Relaxed structures: Fm-3m Cs2SnCl6(110) on F-43m GaAs(110)

1 cell of Cs2SnCl6(110) on 3 of GaAs(110), with [1-10] along [1-1-2]; the film is strained by −4.9% and −4.9% in the plane and +4.5% along its normal. The learned potential PET-MAD placed the film on the substrate, for up to three pairs of terminations. DFT then relaxed up to 6 Å on each side of the interface, with the rest of the substrate held and the rest of the film rigid, and the same atoms of each slab alone.

The interface (36 As, 30 Cl, 10 Cs, 36 Ga and 5 Sn atoms), relaxed in r2SCAN+rVV10:
117
Lattice="3.9949 5.6497 0 -7.9899 5.6497 0 0 0 57.6" pbc="T T F"
As -0.008 1.229 7.123
As -4.003 6.878 7.123
As -0.008 6.878 7.123
Ga -2.005 2.421 7.793
Ga -6 8.071 7.793
Ga -2.005 8.071 7.793
Ga -0.001 0.015 9.277
Ga -3.996 5.665 9.277
Ga -0.001 5.665 9.277
As -5.995 4.246 9.377
As -2 4.246 9.377
As 1.995 4.246 9.377
As -0.001 1.387 11.343
As -3.996 7.037 11.343
As -0.001 7.037 11.343
Ga -1.998 2.811 11.374
Ga -5.993 8.46 11.374
Ga -1.998 8.46 11.374
Ga 0 0 13.356
As -5.992 4.237 13.356
As -1.998 4.237 13.356
As 1.998 4.237 13.356
Ga -3.995 5.65 13.356
Ga 0 5.65 13.356
As 0 1.412 15.354
Ga -1.998 2.825 15.354
Ga 1.998 2.825 15.354
As -3.995 7.062 15.354
As 0 7.062 15.354
Ga -1.998 8.475 15.354
Ga 0 0 17.351
As -5.992 4.237 17.351
As -1.998 4.237 17.351
As 1.998 4.237 17.351
Ga -3.995 5.65 17.351
Ga 0 5.65 17.351
As 0 1.412 19.348
Ga -1.998 2.825 19.348
Ga 1.998 2.825 19.348
As -3.995 7.062 19.348
As 0 7.062 19.348
Ga -1.998 8.475 19.348
Ga 0 0 21.346
As -5.992 4.237 21.346
As -1.998 4.237 21.346
As 1.998 4.237 21.346
Ga -3.995 5.65 21.346
Ga 0 5.65 21.346
As 0 1.412 23.343
Ga -1.998 2.825 23.343
Ga 1.998 2.825 23.343
As -3.995 7.062 23.343
As 0 7.062 23.343
Ga -1.998 8.475 23.343
As 1.99 4.274 25.281
Ga -3.984 5.64 25.328
Ga -7.97 5.653 25.345
As -2.001 4.205 25.37
Ga -0.032 5.662 25.354
As -1.989 9.863 25.379
Ga -5.999 8.442 27.188
As -0.012 1.433 27.337
As -3.971 7.088 27.319
Ga -2.014 2.862 27.446
As 0.012 7.036 27.381
Ga -1.962 8.519 27.462
Ga -4.034 5.28 28.925
As 2.006 4.341 29.061
Ga -7.818 5.552 29.23
Ga -0.209 5.553 29.34
As -2.073 4.045 29.581
As -1.978 9.7 29.628
Cl -5.576 8.376 30.561
Cl -0.263 0.868 31.274
Cl -0.145 6.681 31.282
Cs -1.856 3.224 33.235
Sn 2.179 4.513 33.25
Cs -5.684 5.893 33.525
Cl -3.723 8.783 33.46
Cl 3.074 6.06 35.026
Cl 1.118 3.136 35.129
Cl -2.671 5.87 35.449
Cl -0.652 8.709 35.438
Cl -5.688 5.886 37.131
Cs -3.865 8.841 37.086
Sn -3.694 4.479 37.215
Cl -1.718 3.084 37.26
Cs 0.364 5.845 37.275
Cl -2.752 5.899 38.958
Cl -0.721 8.767 38.96
Cl 1.273 3.116 39.242
Cl 3.245 5.899 39.242
Cs -1.789 3.134 41.002
Sn 2.26 4.507 41.001
Cs -5.68 5.883 41.003
Cl 0.276 5.915 41
Cl -3.745 8.746 41.004
Cl 1.276 3.118 42.76
Cl 3.24 5.899 42.759
Cl -2.747 5.899 43.042
Cl -0.724 8.766 43.042
Cl -1.742 3.096 44.811
Sn -3.733 4.508 44.789
Cl -5.726 5.919 44.81
Cs 0.352 5.857 44.83
Cs -3.82 8.809 44.831
Cl -2.75 5.901 46.554
Cl -0.724 8.765 46.554
Cl 1.283 3.123 46.937
Cl 3.237 5.883 46.934
Cs -1.775 3.123 48.596
Cs -5.688 5.889 48.612
Sn 2.258 4.505 48.741
Cl 0.252 5.927 48.657
Cl -3.722 8.733 48.665
Cl 1.257 3.094 50.415
Cl 3.253 5.923 50.415

The strained slab of Fm-3m Cs2SnCl6(110) alone (30 Cl, 10 Cs and 5 Sn atoms), relaxed in r2SCAN+rVV10:
45
Lattice="3.9949 5.6497 0 -7.9899 5.6497 0 0 0 32" pbc="T T F"
Cl 1.261 3.081 6.606
Cl 3.272 5.927 6.604
Sn 2.267 4.504 8.269
Cs -1.764 3.117 8.42
Cs -5.685 5.892 8.412
Cl 0.258 5.925 8.362
Cl -3.713 8.734 8.361
Cl 1.29 3.121 10.082
Cl 3.247 5.888 10.08
Cl -2.738 5.903 10.451
Cl -0.718 8.759 10.453
Cl -1.733 3.099 12.191
Sn -3.726 4.508 12.207
Cl -5.718 5.916 12.188
Cs 0.364 5.855 12.168
Cs -3.817 8.809 12.171
Cl -2.744 5.899 13.956
Cl -0.713 8.768 13.958
Cl 1.281 3.116 14.24
Cl 3.253 5.899 14.24
Cs -1.781 3.134 16
Sn 2.268 4.507 15.999
Cs -5.672 5.883 16.001
Cl 0.284 5.916 15.998
Cl -3.737 8.747 16.002
Cl 1.284 3.118 17.758
Cl 3.248 5.899 17.757
Cl -2.739 5.899 18.04
Cl -0.716 8.766 18.04
Cl -1.734 3.097 19.809
Sn -3.725 4.508 19.787
Cl -5.718 5.919 19.808
Cs 0.36 5.857 19.828
Cs -3.812 8.809 19.83
Cl -2.742 5.901 21.552
Cl -0.716 8.765 21.552
Cl 1.291 3.124 21.935
Cl 3.245 5.883 21.932
Cs -1.767 3.123 23.594
Cs -5.68 5.889 23.61
Sn 2.266 4.505 23.739
Cl 0.26 5.927 23.655
Cl -3.714 8.734 23.663
Cl 1.265 3.094 25.413
Cl 3.261 5.923 25.413
